Relaxed structures from a DFT study of these cases:
- an O vacancy with 2 N in place of 2 O beside it near the interface of amorphous Al2O3 on bixbyite In2O3(001)
- an O vacancy near the interface of amorphous Al2O3 on bixbyite In2O3(001)

They can include metastable forms and reference structures, such as a clean host or a free molecule. Learned potentials proposed many of the starting structures, and made any amorphous part.

A periodic cell (Al44In48N2O135, charge +4), relaxed in r2SCAN:
229
Lattice="10.1571 0 0 0 10.1571 0 0 0 26.5713" pbc="T T T"
O 6.577 4.184 0.044
O 8.838 6.445 0.016
O 2.016 4.604 0.35
O 3.906 9.566 0.3
In 2.713 7.868 0.96
In 7.916 2.786 1.087
In 0.106 5.039 1.111
In 0.245 9.928 1.065
In 5.33 0.642 1.204
In 7.629 7.83 1.162
In 2.737 2.83 1.253
In 5.369 5.495 1.254
O 9.325 1.313 2.058
O 1.235 6.507 2.127
O 6.314 9.158 2.121
O 4.255 4.073 2.222
O 4.024 6.839 2.318
O 1.738 9.225 2.393
O 3.694 1.361 2.523
O 8.769 4.177 2.471
O 6.822 6.381 2.521
O 9.099 8.727 2.47
O 6.542 1.797 2.582
O 1.397 3.665 2.698
In 7.825 0.158 3.29
In 2.69 5.273 3.28
In 0.479 7.779 3.625
In 5.541 7.772 3.642
In 4.937 2.676 3.732
In 10.002 2.679 3.656
In 2.703 0.146 3.959
In 7.787 5.211 4.036
O 4.015 8.698 4.742
O 8.763 1.238 4.841
O 1.356 1.659 4.796
O 6.458 3.646 4.819
O 9.123 6.78 4.772
O 6.815 9.174 4.84
O 3.66 4.111 4.886
O 1.733 6.32 4.854
O 9.195 3.986 5.242
O 6.315 6.404 5.221
O 1.276 9.069 5.187
O 4.131 1.302 5.255
In 0.169 5.525 6.148
In 0.158 0.427 6.153
In 2.695 2.645 6.157
In 7.779 2.626 6.179
In 5.227 4.84 6.19
In 2.68 7.716 6.158
In 7.762 7.72 6.152
In 5.241 9.909 6.165
O 6.356 1.271 7.171
O 1.249 3.957 7.157
O 4.092 6.352 7.152
O 9.208 9.034 7.158
O 1.731 1.188 7.542
O 6.77 4.015 7.548
O 8.723 6.265 7.515
O 3.669 9.107 7.516
O 9.105 1.625 7.598
O 1.348 6.727 7.614
O 6.434 8.66 7.613
O 4.016 3.565 7.653
In 7.789 0.048 8.336
In 2.663 5.126 8.324
In 0.499 2.575 8.659
In 5.555 2.578 8.701
In 4.886 7.666 8.654
In 9.935 7.665 8.675
In 2.664 0.024 9.022
In 7.776 5.101 9.013
O 9.106 3.489 9.814
O 6.408 6.67 9.805
O 1.314 8.618 9.83
O 6.805 1.101 9.909
O 4.031 1.559 9.897
O 1.716 3.973 9.934
O 3.624 6.203 9.88
O 8.726 9.082 9.965
O 1.201 1.186 10.318
O 6.381 3.873 10.326
O 9.176 6.273 10.278
O 4.083 8.957 10.285
In 5.212 5.438 11.126
In 2.623 7.597 11.135
In 5.249 0.294 11.173
In 2.616 2.481 11.21
In 7.816 2.466 11.183
In 0.132 4.709 11.167
In 7.761 7.6 11.197
In 0.156 9.776 11.291
O 4.061 3.881 12.09
O 6.35 8.935 12.228
O 1.148 6.24 12.252
O 9.232 1.119 12.46
O 8.823 3.838 12.542
O 6.441 1.527 12.614
O 6.73 6.196 12.592
O 4 6.667 12.553
O 1.687 8.893 12.635
O 1.4 3.451 12.736
O 9.11 8.477 12.714
O 3.579 1.046 12.78
In 2.653 5.155 13.212
In 7.75 10.021 13.392
In 4.827 2.53 13.459
In 10.092 2.513 13.841
In 5.46 7.647 13.761
In 7.749 4.942 13.866
In 0.425 7.522 13.856
In 3.176 9.391 14.002
O 6.203 3.361 14.806
O 3.69 4.401 14.821
O 9.002 6.268 14.992
O 7.191 8.428 14.998
O 1.98 6.461 15.09
O 7.825 0.812 15.274
O 8.804 3.559 15.314
O 6.071 6.007 15.284
O 0.726 1.552 15.535
O 1.336 8.935 15.457
Al 7.48 2.453 15.706
Al 5.22 4.532 15.729
N 4.138 1.285 15.992
Al 7.498 6.877 15.966
O 1.055 4.253 16.132
Al 2.646 5.049 16.189
Al 7.523 9.53 16.412
Al 0.525 0.002 16.537
Al 9.643 5.198 16.522
Al 1.623 7.494 16.627
N 3.41 0.931 16.73
Al 0.805 2.684 16.995
O 9.189 9.287 17.007
O 4.263 4.148 17.113
O 7.93 5.451 17.163
O 0.088 6.778 17.24
O 6.942 2.649 17.331
O 6.252 0.038 17.393
O 2.732 6.311 17.484
O 7.111 7.822 17.452
O 0.499 1.174 17.884
O 1.431 8.769 17.998
O 9.644 3.793 18.072
O 2.061 3.164 18.313
Al 9.823 8.225 18.435
Al 7.827 3.713 18.454
Al 6.442 1.29 18.62
Al 3.825 3.341 18.598
Al 7.46 6.472 18.662
Al 5.965 8.756 18.718
O 4.267 8.942 18.694
Al 2.682 6.017 19.216
O 4.775 1.961 19.255
Al 2.705 8.96 19.308
Al 0.752 3.777 19.397
O 6.973 4.907 19.395
Al 0.689 0.823 19.588
O 7.503 2.347 19.647
O 8.893 7.12 19.564
O 3.818 4.723 19.686
O 6.188 7.229 19.672
O 6.902 9.981 19.728
O 9.748 9.577 19.78
O 2.377 0.447 19.929
O 1.262 5.283 20.013
O 2.37 7.452 20.219
O 0.201 2.383 20.32
Al 3.958 1.133 20.793
Al 6.018 5.798 20.765
Al 8.283 9.789 20.82
Al 6.51 2.719 21.055
Al 8.645 6.921 21.375
Al 3.859 4.457 21.502
O 4.474 6.319 21.529
O 3.216 2.648 21.574
O 5.588 4.123 21.561
O 5.609 1.359 21.708
Al 1.653 6.38 21.677
Al 9.359 2.448 21.809
O 3.812 9.631 21.787
O 7.409 5.828 21.863
O 7.886 8.456 21.903
O 9.117 0.696 22.032
O 7.826 3.135 22.107
O 10.096 6.318 22.137
Al 4.05 7.859 22.272
O 2.425 4.863 22.428
O 0.204 3.572 22.657
Al 1.909 3.038 22.824
O 2.401 7.554 22.843
O 1.48 1.119 22.871
Al 2.933 0.136 23.18
Al 7.041 4.413 23.154
Al 0.037 0.188 23.43
Al 5.75 1.292 23.492
Al 10.01 5.132 23.523
Al 6.95 8.409 23.474
O 5.226 7.929 23.613
O 6.951 0.008 23.989
O 0.098 8.684 23.954
O 4.123 1.047 24.095
O 6.152 2.895 24.075
O 8.478 4.79 24.245
O 6.153 5.541 24.171
O 7.968 7.467 24.512
O 1.801 3.31 24.604
O 0.953 6.001 24.616
Al 1.774 7.85 24.571
O 2.465 9.518 24.636
O 9.543 1.213 24.758
Al 4.877 6.512 24.928
O 4.164 4.727 25.319
Al 2.397 5.035 25.29
Al 7.986 0.493 25.385
Al 7.491 5.866 25.368
Al 9.463 7.896 25.439
O 3.167 6.94 25.462
Al 0.558 2.4 25.56
Al 5.315 3.386 25.562
Al 3.261 0.597 25.738
O 6.051 6.844 26.329
O 0.911 8.196 26.318
O 8.643 9.29 26.327
O 4.273 2.121 26.413
O 1.643 1.294 26.514
O 6.949 1.34 26.452
O 9.649 3.346 26.534

A periodic cell (Al44In48N2O135, charge +3, net moment 1 μB), relaxed in r2SCAN:
229
Lattice="10.1571 0 0 0 10.1571 0 0 0 26.5713" pbc="T T T"
O 8.832 6.435 0.017
O 6.571 4.173 0.052
O 3.904 9.557 0.307
O 2.011 4.598 0.352
In 2.708 7.859 0.965
In 7.912 2.778 1.094
In 0.102 5.03 1.116
In 0.241 9.918 1.07
In 5.325 0.635 1.213
In 7.625 7.82 1.165
In 2.735 2.824 1.256
In 5.364 5.488 1.257
O 9.322 1.305 2.061
O 1.23 6.5 2.131
O 6.312 9.149 2.124
O 4.252 4.065 2.224
O 4.021 6.831 2.321
O 1.736 9.218 2.396
O 3.689 1.355 2.528
O 8.765 4.171 2.475
O 6.819 6.372 2.523
O 9.097 8.718 2.473
O 6.538 1.788 2.589
O 1.391 3.66 2.697
In 7.822 0.149 3.299
In 2.687 5.265 3.288
In 0.476 7.771 3.634
In 4.933 2.67 3.741
In 10 2.671 3.664
In 5.541 7.764 3.651
In 2.701 0.139 3.967
In 7.786 5.205 4.045
O 4.012 8.691 4.739
O 8.764 1.233 4.843
O 1.357 1.654 4.797
O 6.458 3.641 4.819
O 9.119 6.774 4.777
O 6.814 9.164 4.843
O 3.657 4.103 4.885
O 1.728 6.315 4.858
O 9.197 3.982 5.243
O 6.315 6.399 5.224
O 1.273 9.064 5.188
O 4.129 1.294 5.258
In 0.157 0.422 6.165
In 2.692 2.639 6.17
In 7.782 2.622 6.189
In 5.225 4.835 6.198
In 0.166 5.521 6.166
In 2.679 7.71 6.167
In 7.763 7.714 6.169
In 5.239 9.901 6.177
O 6.364 1.264 7.165
O 1.247 3.951 7.166
O 4.09 6.35 7.151
O 9.21 9.028 7.164
O 1.727 1.179 7.538
O 6.778 4.014 7.544
O 8.724 6.26 7.522
O 3.665 9.1 7.508
O 9.107 1.621 7.602
O 4.022 3.571 7.64
O 1.345 6.724 7.618
O 6.432 8.655 7.616
In 2.664 5.122 8.341
In 7.79 0.043 8.356
In 0.499 2.564 8.681
In 5.559 2.573 8.7
In 4.886 7.654 8.67
In 9.939 7.661 8.698
In 2.665 0.012 9.025
In 7.774 5.097 9.029
O 4.03 1.554 9.829
O 9.104 3.483 9.827
O 6.41 6.657 9.807
O 6.803 1.105 9.914
O 1.724 3.961 9.939
O 3.625 6.194 9.888
O 1.323 8.608 9.851
O 8.736 9.079 9.967
O 1.203 1.179 10.311
O 6.377 3.87 10.315
O 9.179 6.27 10.284
O 4.091 8.946 10.265
In 5.232 0.301 11.18
In 2.65 2.46 11.206
In 7.796 2.47 11.21
In 0.138 4.704 11.178
In 5.211 5.415 11.153
In 2.644 7.611 11.172
In 7.757 7.602 11.211
In 0.17 9.777 11.317
O 4.089 3.826 12.143
O 6.356 8.942 12.215
O 1.156 6.234 12.262
O 9.23 1.127 12.46
O 4.001 6.639 12.543
O 3.607 0.967 12.597
O 6.437 1.535 12.642
O 8.814 3.856 12.551
O 6.72 6.215 12.587
O 1.401 3.432 12.726
O 9.118 8.486 12.716
O 1.702 8.904 12.677
In 2.663 5.126 13.197
In 7.74 10.033 13.397
In 4.772 2.425 13.573
In 10.068 2.536 13.837
In 5.41 7.695 13.769
In 7.718 4.96 13.868
In 0.438 7.534 13.865
In 3.18 9.484 14.082
O 6.232 3.441 14.814
O 3.676 4.497 14.851
O 8.991 6.283 14.983
O 7.221 8.471 15.003
O 1.95 6.513 15.117
O 7.824 0.856 15.279
O 8.82 3.596 15.336
O 6.065 6.077 15.278
N 3.795 1.249 15.482
O 0.685 1.587 15.53
O 1.308 8.97 15.493
Al 7.478 2.5 15.71
Al 5.219 4.6 15.715
Al 7.504 6.914 15.957
O 1.06 4.286 16.139
Al 2.636 5.115 16.195
Al 7.517 9.573 16.409
Al 0.49 0.05 16.515
Al 9.625 5.208 16.497
N 3.648 1.476 16.589
Al 1.591 7.527 16.65
Al 0.829 2.71 16.987
O 9.173 9.341 17.037
O 4.312 4.25 17.137
O 7.916 5.455 17.16
O 0.047 6.803 17.237
O 6.952 2.641 17.346
O 6.228 0.038 17.393
O 2.705 6.346 17.511
O 7.122 7.833 17.461
O 0.552 1.189 17.88
O 9.646 3.796 18.081
O 1.417 8.755 18.051
O 2.064 3.2 18.309
Al 9.805 8.247 18.439
Al 3.842 3.314 18.531
Al 7.84 3.704 18.461
Al 6.44 1.288 18.614
Al 7.464 6.466 18.655
Al 5.966 8.754 18.71
O 4.272 8.943 18.74
Al 2.701 6.004 19.229
O 4.809 1.984 19.299
Al 2.703 8.95 19.325
Al 0.759 3.787 19.393
O 7.003 4.899 19.416
Al 0.705 0.827 19.581
O 8.886 7.133 19.575
O 7.524 2.328 19.654
O 3.815 4.683 19.683
O 6.183 7.213 19.663
O 6.901 9.974 19.726
O 9.744 9.6 19.79
O 2.384 0.443 19.949
O 1.265 5.288 20.031
O 2.396 7.439 20.25
O 0.219 2.387 20.323
Al 3.967 1.124 20.794
Al 6.017 5.787 20.759
Al 8.277 9.798 20.82
Al 6.498 2.708 21.039
Al 8.638 6.922 21.376
Al 3.855 4.43 21.493
O 4.472 6.299 21.529
O 3.223 2.624 21.605
O 5.59 4.113 21.574
O 5.618 1.343 21.72
Al 1.648 6.363 21.674
Al 9.349 2.451 21.793
O 3.813 9.621 21.802
O 7.396 5.839 21.877
O 7.885 8.462 21.909
O 9.106 0.703 22.043
O 7.817 3.136 22.097
O 10.088 6.311 22.141
Al 4.038 7.843 22.26
O 2.423 4.845 22.432
O 0.195 3.56 22.666
Al 1.904 3.027 22.828
O 1.475 1.109 22.889
O 2.396 7.533 22.854
Al 7.028 4.407 23.144
Al 2.933 0.131 23.186
Al 0.026 0.187 23.431
Al 5.75 1.283 23.497
Al 10 5.124 23.522
Al 6.942 8.398 23.47
O 5.219 7.912 23.609
O 0.093 8.682 23.959
O 6.943 10.151 24.001
O 4.124 1.036 24.107
O 6.153 2.883 24.085
O 8.469 4.782 24.245
O 6.145 5.526 24.179
O 7.962 7.46 24.514
O 1.794 3.301 24.611
O 0.942 5.991 24.621
Al 1.771 7.842 24.572
O 2.467 9.506 24.641
O 9.536 1.201 24.77
Al 4.87 6.504 24.925
O 4.156 4.717 25.322
Al 2.388 5.024 25.29
Al 7.98 0.48 25.392
Al 7.486 5.857 25.366
Al 9.458 7.887 25.439
O 3.16 6.931 25.468
Al 0.553 2.389 25.564
Al 5.311 3.38 25.564
Al 3.26 0.587 25.743
O 6.044 6.835 26.33
O 0.906 8.187 26.321
O 8.638 9.277 26.332
O 4.271 2.114 26.42
O 1.64 1.285 26.518
O 6.948 1.327 26.463
O 9.645 3.337 26.538

A periodic cell (Al44In48N2O135, charge +3, net moment 1 μB), relaxed in r2SCAN:
229
Lattice="10.1571 0 0 0 10.1571 0 0 0 26.5713" pbc="T T T"
O 8.836 6.436 0.016
O 6.571 4.17 0.053
O 2.013 4.595 0.35
O 3.905 9.557 0.305
In 2.71 7.858 0.965
In 7.913 2.775 1.095
In 0.105 5.027 1.117
In 0.243 9.917 1.071
In 5.327 0.633 1.213
In 7.628 7.819 1.166
In 2.737 2.822 1.257
In 5.368 5.485 1.258
O 9.323 1.303 2.062
O 1.233 6.498 2.13
O 6.314 9.147 2.124
O 4.254 4.062 2.226
O 4.023 6.828 2.321
O 1.738 9.216 2.396
O 3.691 1.352 2.528
O 8.767 4.168 2.475
O 6.822 6.37 2.524
O 9.099 8.716 2.473
O 6.539 1.785 2.589
O 1.392 3.658 2.697
In 7.823 0.146 3.3
In 2.689 5.262 3.29
In 0.478 7.767 3.635
In 4.934 2.665 3.743
In 10.002 2.668 3.666
In 5.543 7.76 3.652
In 2.703 0.135 3.969
In 7.786 5.2 4.046
O 4.013 8.686 4.741
O 8.766 1.229 4.845
O 1.358 1.649 4.8
O 6.46 3.635 4.822
O 9.12 6.769 4.777
O 6.815 9.16 4.844
O 3.658 4.098 4.888
O 1.729 6.31 4.858
O 9.197 3.977 5.245
O 6.315 6.392 5.224
O 1.275 9.059 5.189
O 4.131 1.288 5.259
In 0.159 0.416 6.168
In 2.694 2.632 6.173
In 7.783 2.615 6.193
In 5.227 4.828 6.202
In 0.167 5.514 6.166
In 2.679 7.704 6.17
In 7.763 7.708 6.169
In 5.239 9.895 6.179
O 6.362 1.258 7.169
O 1.248 3.943 7.168
O 4.09 6.342 7.152
O 9.209 9.022 7.162
O 1.731 1.172 7.543
O 6.777 4.005 7.548
O 8.723 6.252 7.521
O 3.666 9.094 7.511
O 9.109 1.614 7.605
O 4.023 3.559 7.646
O 1.345 6.715 7.617
O 6.431 8.648 7.616
In 2.664 5.112 8.344
In 7.788 0.036 8.357
In 0.503 2.555 8.687
In 5.559 2.564 8.71
In 4.885 7.648 8.673
In 9.937 7.653 8.697
In 2.667 0.006 9.033
In 7.775 5.088 9.031
O 9.105 3.474 9.829
O 6.407 6.647 9.806
O 1.322 8.6 9.844
O 6.8 1.094 9.918
O 4.029 1.547 9.856
O 1.726 3.95 9.945
O 3.625 6.186 9.885
O 8.734 9.069 9.963
O 1.208 1.172 10.32
O 6.38 3.862 10.319
O 9.178 6.26 10.284
O 4.09 8.941 10.272
In 5.229 0.294 11.198
In 2.648 2.452 11.228
In 7.799 2.459 11.211
In 0.139 4.695 11.181
In 5.208 5.405 11.155
In 2.64 7.598 11.168
In 7.752 7.594 11.208
In 0.166 9.765 11.313
O 4.091 3.819 12.148
O 6.354 8.933 12.22
O 1.153 6.223 12.262
O 9.233 1.115 12.459
O 4 6.629 12.539
O 6.441 1.529 12.641
O 8.82 3.841 12.555
O 6.72 6.207 12.587
O 3.606 0.963 12.665
O 1.404 3.427 12.736
O 9.11 8.475 12.705
O 1.694 8.889 12.662
In 2.663 5.124 13.212
In 7.742 10.022 13.399
In 4.794 2.436 13.585
In 10.078 2.516 13.841
In 5.41 7.681 13.773
In 7.727 4.955 13.863
In 0.422 7.52 13.859
In 3.161 9.432 14.08
O 6.276 3.468 14.798
O 3.702 4.483 14.85
O 8.992 6.268 14.987
O 7.234 8.466 15.005
O 1.96 6.478 15.106
O 7.827 0.856 15.275
O 6.065 6.082 15.288
O 8.851 3.585 15.35
O 0.696 1.555 15.528
O 1.239 8.906 15.459
Al 7.495 2.501 15.707
Al 5.239 4.592 15.723
N 4.104 1.683 15.766
N 3.408 0.79 15.925
Al 7.511 6.907 15.959
O 1.081 4.266 16.143
Al 2.657 5.096 16.196
Al 7.527 9.572 16.406
Al 0.516 0.013 16.526
Al 9.63 5.176 16.497
Al 1.576 7.495 16.629
Al 0.842 2.685 16.975
O 9.174 9.334 17.046
O 4.318 4.26 17.145
O 7.917 5.434 17.166
O 0.044 6.779 17.242
O 6.953 2.643 17.338
O 6.235 0.03 17.39
O 2.701 6.339 17.506
O 7.127 7.821 17.464
O 0.556 1.177 17.879
O 1.417 8.759 18.012
O 9.657 3.785 18.077
O 2.092 3.17 18.3
Al 9.803 8.235 18.433
Al 7.842 3.711 18.451
Al 6.44 1.289 18.602
Al 3.859 3.352 18.557
Al 7.464 6.46 18.657
Al 5.973 8.751 18.707
O 4.277 8.933 18.74
Al 2.691 6.012 19.223
O 4.79 1.975 19.262
Al 2.701 8.947 19.3
Al 0.774 3.769 19.38
O 6.997 4.895 19.419
Al 0.705 0.818 19.58
O 7.518 2.333 19.646
O 8.889 7.124 19.574
O 3.822 4.71 19.694
O 6.189 7.215 19.669
O 6.904 9.977 19.724
O 9.752 9.586 19.79
O 2.385 0.433 19.941
O 1.272 5.271 20.025
O 2.373 7.445 20.234
O 0.224 2.379 20.319
Al 3.963 1.124 20.781
Al 6.018 5.792 20.763
Al 8.281 9.793 20.815
Al 6.508 2.717 21.038
Al 8.64 6.92 21.374
Al 3.857 4.442 21.502
O 4.474 6.309 21.536
O 3.22 2.632 21.59
O 5.59 4.117 21.575
O 5.614 1.355 21.706
Al 1.65 6.367 21.672
Al 9.354 2.451 21.788
O 3.82 9.627 21.803
O 7.399 5.838 21.878
O 7.889 8.461 21.907
O 9.109 0.702 22.036
O 7.823 3.138 22.097
O 10.091 6.311 22.138
Al 4.044 7.852 22.267
O 2.424 4.851 22.436
O 0.198 3.562 22.66
Al 1.905 3.029 22.823
O 2.398 7.539 22.849
O 1.477 1.112 22.884
Al 7.034 4.408 23.146
Al 2.935 0.136 23.183
Al 0.028 0.188 23.426
Al 5.75 1.287 23.487
Al 10.005 5.124 23.52
Al 6.946 8.401 23.469
O 5.223 7.916 23.615
O 0.097 8.684 23.958
O 6.945 10.156 23.994
O 4.125 1.044 24.103
O 6.157 2.885 24.081
O 8.474 4.784 24.244
O 6.15 5.527 24.18
O 7.965 7.462 24.513
O 1.794 3.302 24.606
O 0.946 5.993 24.619
Al 1.775 7.844 24.57
O 2.473 9.508 24.637
O 9.537 1.203 24.765
Al 4.874 6.503 24.927
O 4.158 4.716 25.318
Al 2.39 5.024 25.288
Al 7.981 0.482 25.389
Al 7.491 5.86 25.365
Al 9.462 7.889 25.439
O 3.164 6.931 25.466
Al 0.555 2.39 25.562
Al 5.313 3.378 25.562
Al 3.263 0.588 25.741
O 6.048 6.834 26.331
O 0.909 8.189 26.319
O 8.64 9.279 26.33
O 4.273 2.113 26.42
O 1.642 1.285 26.516
O 6.949 1.327 26.461
O 9.646 3.335 26.538

A periodic cell (Al44In48N2O135, charge +2, net moment 2 μB), relaxed in r2SCAN:
229
Lattice="10.1571 0 0 0 10.1571 0 0 0 26.5713" pbc="T T T"
O 6.57 4.172 0.04
O 8.831 6.43 0.007
O 2.01 4.587 0.338
O 3.907 9.551 0.294
In 2.708 7.854 0.962
In 7.911 2.774 1.09
In 0.107 5.022 1.118
In 0.241 9.914 1.067
In 5.324 0.63 1.209
In 7.63 7.816 1.164
In 2.735 2.82 1.255
In 5.37 5.486 1.258
O 9.322 1.304 2.047
O 1.235 6.5 2.118
O 6.314 9.146 2.112
O 4.254 4.059 2.211
O 4.025 6.827 2.312
O 1.741 9.217 2.382
O 3.691 1.351 2.516
O 8.762 4.17 2.463
O 6.824 6.37 2.514
O 9.102 8.717 2.462
O 6.538 1.786 2.576
O 1.386 3.665 2.683
In 7.824 0.147 3.297
In 2.691 5.264 3.289
In 0.479 7.768 3.632
In 4.936 2.667 3.738
In 10.002 2.67 3.662
In 5.543 7.763 3.651
In 2.703 0.137 3.965
In 7.789 5.204 4.044
O 4.011 8.692 4.728
O 8.768 1.235 4.831
O 1.361 1.655 4.782
O 6.462 3.641 4.807
O 1.728 6.317 4.848
O 9.119 6.775 4.764
O 6.815 9.164 4.832
O 3.66 4.102 4.872
O 4.132 1.294 5.246
O 9.201 3.983 5.231
O 6.317 6.399 5.212
O 1.274 9.066 5.174
In 0.16 0.422 6.163
In 2.694 2.639 6.168
In 7.784 2.624 6.187
In 5.228 4.837 6.196
In 0.167 5.521 6.166
In 2.679 7.712 6.166
In 7.766 7.715 6.167
In 5.24 9.903 6.177
O 4.092 6.354 7.141
O 6.366 1.267 7.156
O 1.251 3.953 7.155
O 9.212 9.028 7.155
O 1.73 1.18 7.524
O 6.78 4.019 7.532
O 8.726 6.261 7.51
O 3.667 9.104 7.498
O 9.109 1.622 7.59
O 4.024 3.573 7.627
O 1.348 6.728 7.609
O 6.433 8.657 7.605
In 2.667 5.125 8.34
In 7.793 0.045 8.354
In 0.5 2.566 8.678
In 5.561 2.577 8.696
In 4.889 7.655 8.668
In 9.942 7.664 8.699
In 2.665 0.015 9.021
In 7.777 5.1 9.024
O 4.031 1.556 9.819
O 9.106 3.49 9.816
O 6.415 6.661 9.8
O 1.326 8.612 9.85
O 6.802 1.107 9.908
O 1.73 3.965 9.933
O 3.63 6.197 9.884
O 8.737 9.083 9.964
O 1.206 1.184 10.301
O 6.38 3.873 10.308
O 9.181 6.278 10.278
O 4.095 8.948 10.258
In 5.217 5.419 11.149
In 5.235 0.304 11.173
In 2.656 2.461 11.2
In 7.801 2.472 11.202
In 0.143 4.713 11.168
In 2.648 7.618 11.173
In 7.756 7.607 11.21
In 0.173 9.784 11.315
O 4.103 3.824 12.146
O 6.353 8.947 12.216
O 1.16 6.24 12.264
O 9.231 1.13 12.456
O 8.822 3.862 12.547
O 4.003 6.64 12.539
O 3.615 0.966 12.588
O 6.445 1.538 12.646
O 6.712 6.23 12.59
O 1.412 3.432 12.723
O 9.118 8.49 12.719
O 1.708 8.915 12.686
In 2.672 5.121 13.178
In 7.742 10.038 13.392
In 4.777 2.418 13.573
In 10.07 2.542 13.822
In 5.389 7.714 13.772
In 7.716 4.968 13.852
In 0.445 7.539 13.856
In 3.182 9.515 14.097
O 6.226 3.446 14.819
O 3.667 4.51 14.855
O 8.978 6.283 14.994
O 7.223 8.474 15.011
O 1.94 6.527 15.131
O 7.822 0.86 15.286
O 8.819 3.607 15.345
O 6.055 6.087 15.287
N 3.78 1.288 15.458
O 0.664 1.598 15.531
O 1.304 8.981 15.515
Al 7.478 2.508 15.704
Al 5.212 4.608 15.709
Al 7.495 6.915 15.954
O 1.058 4.293 16.148
Al 2.627 5.133 16.185
Al 7.515 9.578 16.403
Al 0.469 0.066 16.498
Al 9.615 5.206 16.481
N 3.639 1.514 16.576
Al 1.58 7.532 16.657
Al 0.827 2.712 16.984
O 9.167 9.347 17.047
O 4.322 4.269 17.142
O 7.911 5.439 17.174
O 0.034 6.802 17.24
O 6.95 2.634 17.344
O 6.226 0.027 17.398
O 2.699 6.348 17.518
O 7.122 7.824 17.47
O 0.56 1.184 17.878
O 9.645 3.784 18.087
O 1.413 8.732 18.081
O 2.064 3.195 18.31
Al 7.836 3.711 18.447
Al 9.8 8.242 18.438
Al 3.844 3.303 18.509
Al 6.443 1.286 18.606
Al 7.461 6.459 18.658
Al 5.97 8.75 18.71
O 4.277 8.945 18.765
Al 2.699 5.989 19.227
O 4.812 1.981 19.298
Al 2.704 8.936 19.334
Al 0.757 3.777 19.39
O 6.999 4.892 19.424
Al 0.708 0.816 19.573
O 7.528 2.326 19.648
O 8.883 7.129 19.58
O 3.811 4.666 19.682
O 6.183 7.208 19.671
O 6.903 9.972 19.728
O 9.742 9.596 19.795
O 2.384 0.433 19.954
O 1.26 5.28 20.031
O 0.225 2.375 20.324
O 2.412 7.421 20.262
Al 3.97 1.114 20.785
Al 6.017 5.779 20.76
Al 8.277 9.793 20.819
Al 6.497 2.702 21.028
Al 8.636 6.917 21.375
Al 3.855 4.417 21.488
O 4.475 6.284 21.535
O 3.225 2.611 21.606
O 5.589 4.103 21.576
O 5.619 1.336 21.715
Al 1.647 6.351 21.672
Al 9.346 2.444 21.783
O 3.815 9.611 21.8
O 7.396 5.832 21.878
O 7.883 8.457 21.909
O 9.1 0.698 22.044
O 7.814 3.129 22.091
O 10.086 6.304 22.14
Al 4.034 7.832 22.252
O 2.422 4.833 22.425
O 0.192 3.552 22.66
Al 1.901 3.017 22.82
O 1.473 1.101 22.883
O 2.395 7.522 22.853
Al 7.025 4.398 23.139
Al 2.933 0.125 23.179
Al 0.024 0.181 23.427
Al 5.749 1.277 23.491
Al 9.997 5.114 23.518
Al 6.938 8.392 23.467
O 5.216 7.905 23.602
O 0.09 8.676 23.951
O 6.94 10.145 23.996
O 4.124 1.03 24.099
O 6.153 2.877 24.079
O 8.466 4.773 24.24
O 6.145 5.52 24.172
O 7.96 7.452 24.505
O 1.791 3.291 24.6
O 0.942 5.98 24.612
Al 1.77 7.836 24.57
O 2.466 9.501 24.634
O 9.535 1.196 24.765
Al 4.867 6.493 24.918
O 4.151 4.707 25.298
Al 2.386 5.015 25.279
Al 7.979 0.476 25.387
Al 7.483 5.85 25.363
Al 9.455 7.881 25.433
O 3.16 6.923 25.462
Al 0.553 2.385 25.56
Al 5.309 3.376 25.557
Al 3.26 0.583 25.737
O 6.041 6.828 26.32
O 0.904 8.179 26.308
O 8.636 9.272 26.321
O 4.269 2.111 26.41
O 1.641 1.28 26.508
O 6.945 1.327 26.451
O 9.643 3.336 26.527
